Relaxed structures: Fm-3m CaF2(111) on R-3m Sb2Te3(0001)

9 cells of CaF2(111) on 7 of Sb2Te3(0001), with [01-1] along [41-50]; the film is strained by −1.6% and −1.6% in the plane and +1.7% along its normal. The learned potential PET-MAD placed the film on the substrate, for up to three pairs of terminations. DFT then relaxed up to 6 Å on each side of the interface, with the rest of the substrate held and the rest of the film rigid, and the same atoms of each slab alone.

The interface (54 Ca, 108 F, 42 Sb and 63 Te atoms), relaxed in r2SCAN+rVV10:
267
Lattice="-2.141 11.1251 0 -8.5641 -7.4168 0 0 0 64" pbc="T T F"
Te -6.418 -3.708 7.653
Te -8.559 0 7.653
Te -4.277 0 7.653
Te -10.7 3.709 7.653
Te -6.418 3.709 7.653
Te -2.136 3.709 7.653
Te -4.277 7.417 7.653
Sb -8.56 -2.469 9.344
Sb -4.278 -2.469 9.344
Sb -6.419 1.239 9.344
Sb -2.137 1.239 9.344
Sb -8.56 4.948 9.344
Sb -4.278 4.948 9.344
Sb -2.137 8.656 9.344
Te -8.562 -4.942 11.316
Te -6.421 -1.234 11.316
Te -2.139 -1.234 11.316
Te -8.562 2.474 11.316
Te -4.28 2.474 11.316
Te -6.421 6.183 11.316
Te -2.139 6.183 11.316
Sb -6.423 -3.708 13.284
Sb -8.564 0 13.284
Sb -4.282 0 13.284
Sb 0 0 13.284
Sb -6.423 3.708 13.284
Sb -2.141 3.708 13.284
Sb -4.282 7.417 13.284
Te -8.564 -2.472 14.985
Te -4.282 -2.472 14.985
Te -6.423 1.236 14.985
Te -2.141 1.236 14.985
Te -8.564 4.944 14.985
Te -4.282 4.944 14.985
Te -2.141 8.653 14.985
Te -8.564 -4.945 18.014
Te -6.423 -1.236 18.014
Te -2.141 -1.236 18.014
Te -8.564 2.472 18.014
Te -4.282 2.472 18.014
Te -6.423 6.181 18.014
Te -2.141 6.181 18.014
Sb -6.423 -3.708 19.715
Sb -8.564 0 19.715
Sb -4.282 0 19.715
Sb 0 0 19.715
Sb -6.423 3.708 19.715
Sb -2.141 3.708 19.715
Sb -4.282 7.417 19.715
Te -8.564 -2.472 21.689
Te -4.282 -2.472 21.689
Te -6.423 1.236 21.689
Te -2.141 1.236 21.689
Te -8.564 4.944 21.689
Te -4.282 4.944 21.689
Te -2.141 8.653 21.689
Sb -8.564 -4.945 23.663
Sb -6.423 -1.236 23.663
Sb -2.141 -1.236 23.663
Sb -8.564 2.472 23.663
Sb -4.282 2.472 23.663
Sb -6.423 6.181 23.663
Sb -2.141 6.181 23.663
Te -6.423 -3.708 25.364
Te -8.564 0 25.364
Te -4.282 0 25.364
Te 0 0 25.364
Te -6.423 3.708 25.364
Te -2.141 3.708 25.364
Te -4.282 7.417 25.364
Te -8.564 -2.472 28.393
Te -4.282 -2.472 28.393
Te -6.423 1.236 28.393
Te -2.141 1.236 28.393
Te -8.564 4.944 28.393
Te -4.282 4.944 28.393
Te -2.141 8.653 28.393
Sb -8.564 -4.945 30.094
Sb -6.423 -1.236 30.094
Sb -2.141 -1.236 30.094
Sb -8.564 2.472 30.094
Sb -4.282 2.472 30.094
Sb -6.423 6.181 30.094
Sb -2.141 6.181 30.094
Te -8.562 -7.414 32.055
Te -6.424 -3.71 32.06
Te -8.559 0.008 32.09
Te -4.287 -0.002 32.086
Te -6.415 3.702 32.089
Te -2.136 3.709 32.053
Te -4.28 7.419 32.087
Sb -4.293 -2.458 34.039
Sb -4.286 4.937 34.039
Sb -2.125 8.657 34.044
Sb -8.562 -2.458 34.063
Sb -6.424 1.238 34.075
Sb -2.149 1.242 34.065
Sb -8.56 4.943 34.062
Te -8.562 -4.946 35.749
Te -2.167 -1.225 35.725
Te -6.412 6.149 35.725
Te -2.12 6.205 35.731
Te -6.441 -1.253 35.758
Te -8.56 2.49 35.757
Te -4.256 2.464 35.756
F -7.842 -2.973 38.738
F -4.974 -0.502 38.746
F -8.554 0.708 38.741
F -2.141 1.954 38.736
F -5.722 3.203 38.747
F -9.263 4.431 38.738
F -2.874 5.657 38.795
F -6.41 6.932 38.805
F -3.54 9.354 38.794
Ca -8.557 -5.044 39.55
Ca -5.706 -2.56 39.58
Ca -9.271 -1.342 39.573
Ca -2.841 -0.098 39.572
Ca -6.417 1.136 39.568
Ca -9.972 2.369 39.575
Ca -3.57 3.598 39.576
Ca -7.136 4.848 39.577
Ca -4.274 7.315 39.613
F -6.426 -4.628 40.381
F -3.561 -2.145 40.4
F -7.129 -0.919 40.386
F -0.698 0.316 40.378
F -4.279 1.546 40.385
F -7.842 2.781 40.386
F -1.42 4.011 40.379
F -5 5.246 40.4
F -2.119 7.722 40.398
F -8.558 -5.045 41.925
F -5.704 -2.571 41.931
F -9.267 -1.343 41.93
F -2.843 -0.093 41.929
F -6.416 1.136 41.928
F -9.983 2.373 41.929
F -3.561 3.605 41.93
F -7.138 4.844 41.931
F -4.274 7.316 41.94
Ca -6.42 -4.632 42.738
Ca -3.562 -2.156 42.745
Ca -7.13 -0.924 42.742
Ca -0.705 0.314 42.737
Ca -4.275 1.548 42.741
Ca -7.844 2.784 42.742
Ca -1.419 4.017 42.737
Ca -4.992 5.253 42.745
Ca -2.13 7.727 42.744
F -7.843 -2.985 43.55
F -4.989 -0.511 43.549
F -8.556 0.723 43.549
F -2.134 1.96 43.55
F -5.703 3.195 43.549
F -9.271 4.432 43.55
F -2.847 5.666 43.548
F -6.418 6.905 43.547
F -3.56 9.378 43.548
F -6.416 -4.633 45.107
F -3.562 -2.161 45.107
F -7.13 -0.925 45.107
F -0.707 0.312 45.107
F -4.275 1.548 45.107
F -7.844 2.784 45.107
F -1.421 4.02 45.107
F -4.989 5.256 45.107
F -2.134 7.728 45.107
Ca -7.843 -2.984 45.917
Ca -4.988 -0.512 45.917
Ca -8.557 0.724 45.917
Ca -2.134 1.96 45.917
Ca -5.702 3.196 45.917
Ca -9.27 4.432 45.917
Ca -2.847 5.669 45.917
Ca -6.416 6.905 45.917
Ca -3.561 9.377 45.917
F -8.557 -5.045 46.728
F -5.702 -2.573 46.728
F -9.271 -1.337 46.728
F -2.848 -0.1 46.728
F -6.416 1.136 46.728
F -9.984 2.372 46.728
F -3.561 3.608 46.728
F -7.13 4.844 46.728
F -4.275 7.316 46.728
F -7.844 -2.985 48.295
F -4.989 -0.513 48.295
F -8.557 0.724 48.295
F -2.134 1.96 48.295
F -5.703 3.196 48.295
F -9.271 4.432 48.295
F -2.848 5.668 48.295
F -6.416 6.904 48.295
F -3.562 9.376 48.295
Ca -8.557 -5.045 49.105
Ca -5.702 -2.572 49.105
Ca -9.27 -1.336 49.105
Ca -2.847 -0.1 49.105
Ca -6.416 1.136 49.105
Ca -9.984 2.372 49.105
Ca -3.561 3.608 49.105
Ca -7.129 4.844 49.105
Ca -4.274 7.317 49.105
F -6.416 -4.633 49.916
F -3.561 -2.161 49.916
F -7.13 -0.924 49.916
F -0.707 0.312 49.916
F -4.275 1.548 49.916
F -7.843 2.784 49.916
F -1.42 4.02 49.916
F -4.989 5.256 49.916
F -2.134 7.728 49.916
F -8.556 -5.045 51.483
F -5.702 -2.573 51.483
F -9.27 -1.337 51.483
F -2.847 -0.101 51.483
F -6.415 1.135 51.483
F -9.984 2.371 51.483
F -3.561 3.607 51.483
F -7.129 4.844 51.483
F -4.274 7.316 51.483
Ca -6.417 -4.635 52.299
Ca -3.562 -2.162 52.299
Ca -7.13 -0.926 52.299
Ca -0.707 0.31 52.299
Ca -4.276 1.546 52.299
Ca -7.844 2.782 52.299
Ca -1.421 4.018 52.299
Ca -4.99 5.254 52.299
Ca -2.135 7.727 52.299
F -7.844 -2.984 53.108
F -4.989 -0.511 53.108
F -8.557 0.725 53.108
F -2.134 1.961 53.108
F -5.703 3.197 53.108
F -9.271 4.433 53.108
F -2.848 5.669 53.108
F -6.416 6.905 53.108
F -3.562 9.378 53.108
F -6.416 -4.63 54.65
F -3.561 -2.157 54.65
F -7.13 -0.921 54.65
F -0.707 0.315 54.65
F -4.275 1.551 54.65
F -7.843 2.787 54.65
F -1.42 4.023 54.65
F -4.989 5.259 54.65
F -2.134 7.732 54.65
Ca -7.842 -2.983 55.468
Ca -4.987 -0.51 55.468
Ca -8.556 0.726 55.468
Ca -2.132 1.962 55.468
Ca -5.701 3.198 55.468
Ca -9.269 4.434 55.468
Ca -2.846 5.67 55.468
Ca -6.414 6.906 55.468
Ca -3.56 9.379 55.468
F -8.559 -5.04 56.307
F -5.704 -2.568 56.307
F -9.273 -1.332 56.307
F -2.85 -0.096 56.307
F -6.418 1.14 56.307
F -9.986 2.376 56.307
F -3.563 3.613 56.307
F -7.132 4.849 56.307
F -4.277 7.321 56.307

The strained slab of Fm-3m CaF2(111) alone (54 Ca and 108 F atoms), relaxed in r2SCAN+rVV10:
162
Lattice="-2.141 11.1251 0 -8.5641 -7.4168 0 0 0 30.72" pbc="T T F"
F -7.842 -2.986 6.588
F -4.987 -0.514 6.588
F -8.556 0.722 6.588
F -2.132 1.959 6.588
F -5.701 3.195 6.588
F -9.269 4.431 6.588
F -2.846 5.667 6.588
F -6.415 6.903 6.588
F -3.56 9.375 6.588
Ca -8.556 -5.046 7.415
Ca -5.701 -2.574 7.415
Ca -9.269 -1.338 7.415
Ca -2.846 -0.102 7.415
Ca -6.415 1.134 7.415
Ca -9.983 2.37 7.415
Ca -3.56 3.606 7.415
Ca -7.128 4.843 7.415
Ca -4.274 7.315 7.415
F -6.415 -4.634 8.229
F -3.56 -2.162 8.229
F -7.128 -0.926 8.229
F -0.705 0.31 8.229
F -4.274 1.546 8.229
F -7.842 2.783 8.229
F -1.419 4.019 8.229
F -4.987 5.255 8.229
F -2.133 7.727 8.229
F -8.557 -5.046 9.772
F -5.702 -2.574 9.772
F -9.27 -1.338 9.772
F -2.847 -0.102 9.772
F -6.415 1.134 9.772
F -9.984 2.371 9.772
F -3.561 3.607 9.772
F -7.129 4.843 9.772
F -4.274 7.315 9.772
Ca -6.416 -4.634 10.585
Ca -3.561 -2.162 10.585
Ca -7.129 -0.926 10.585
Ca -0.706 0.31 10.585
Ca -4.275 1.546 10.585
Ca -7.843 2.782 10.585
Ca -1.42 4.019 10.585
Ca -4.989 5.255 10.585
Ca -2.134 7.727 10.585
F -7.843 -2.986 11.393
F -4.989 -0.514 11.393
F -8.557 0.722 11.393
F -2.134 1.958 11.393
F -5.702 3.194 11.393
F -9.271 4.43 11.393
F -2.848 5.667 11.393
F -6.416 6.903 11.393
F -3.561 9.375 11.393
F -6.417 -4.635 12.955
F -3.563 -2.162 12.955
F -7.131 -0.926 12.955
F -0.708 0.31 12.955
F -4.276 1.546 12.955
F -7.845 2.782 12.955
F -1.422 4.018 12.955
F -4.99 5.254 12.955
F -2.135 7.727 12.955
Ca -7.844 -2.986 13.765
Ca -4.989 -0.514 13.765
Ca -8.558 0.722 13.765
Ca -2.135 1.958 13.765
Ca -5.703 3.195 13.765
Ca -9.271 4.431 13.765
Ca -2.848 5.667 13.765
Ca -6.417 6.903 13.765
Ca -3.562 9.375 13.765
F -8.558 -5.047 14.576
F -5.703 -2.574 14.576
F -9.272 -1.338 14.576
F -2.849 -0.102 14.576
F -6.417 1.134 14.576
F -9.986 2.37 14.576
F -3.562 3.606 14.576
F -7.131 4.842 14.576
F -4.276 7.315 14.576
F -7.845 -2.987 16.143
F -4.99 -0.514 16.143
F -8.559 0.722 16.143
F -2.135 1.958 16.143
F -5.704 3.194 16.143
F -9.272 4.43 16.143
F -2.849 5.666 16.143
F -6.417 6.902 16.143
F -3.563 9.375 16.143
Ca -8.558 -5.046 16.953
Ca -5.703 -2.574 16.953
Ca -9.271 -1.338 16.953
Ca -2.848 -0.102 16.953
Ca -6.417 1.134 16.953
Ca -9.985 2.37 16.953
Ca -3.562 3.607 16.953
Ca -7.13 4.843 16.953
Ca -4.276 7.315 16.953
F -6.417 -4.635 17.764
F -3.562 -2.162 17.764
F -7.131 -0.926 17.764
F -0.708 0.31 17.764
F -4.276 1.546 17.764
F -7.844 2.782 17.764
F -1.421 4.018 17.764
F -4.99 5.255 17.764
F -2.135 7.727 17.764
F -8.558 -5.047 19.331
F -5.703 -2.575 19.331
F -9.271 -1.339 19.331
F -2.848 -0.103 19.331
F -6.417 1.133 19.331
F -9.985 2.37 19.331
F -3.562 3.606 19.331
F -7.13 4.842 19.331
F -4.276 7.314 19.331
Ca -6.418 -4.636 20.147
Ca -3.563 -2.164 20.147
Ca -7.132 -0.928 20.147
Ca -0.709 0.308 20.147
Ca -4.277 1.544 20.147
Ca -7.845 2.78 20.147
Ca -1.422 4.017 20.147
Ca -4.991 5.253 20.147
Ca -2.136 7.725 20.147
F -7.845 -2.985 20.956
F -4.99 -0.513 20.956
F -8.559 0.723 20.956
F -2.135 1.959 20.956
F -5.704 3.195 20.956
F -9.272 4.431 20.956
F -2.849 5.668 20.956
F -6.418 6.904 20.956
F -3.563 9.376 20.956
F -6.417 -4.631 22.498
F -3.563 -2.159 22.498
F -7.131 -0.923 22.498
F -0.708 0.313 22.498
F -4.276 1.549 22.498
F -7.845 2.785 22.498
F -1.421 4.021 22.498
F -4.99 5.258 22.498
F -2.135 7.73 22.498
Ca -7.843 -2.984 23.316
Ca -4.988 -0.512 23.316
Ca -8.557 0.724 23.316
Ca -2.134 1.96 23.316
Ca -5.702 3.196 23.316
Ca -9.27 4.433 23.316
Ca -2.847 5.669 23.316
Ca -6.416 6.905 23.316
Ca -3.561 9.377 23.316
F -8.56 -5.042 24.155
F -5.705 -2.57 24.155
F -9.274 -1.334 24.155
F -2.851 -0.098 24.155
F -6.419 1.139 24.155
F -9.988 2.375 24.155
F -3.564 3.611 24.155
F -7.133 4.847 24.155
F -4.278 7.319 24.155
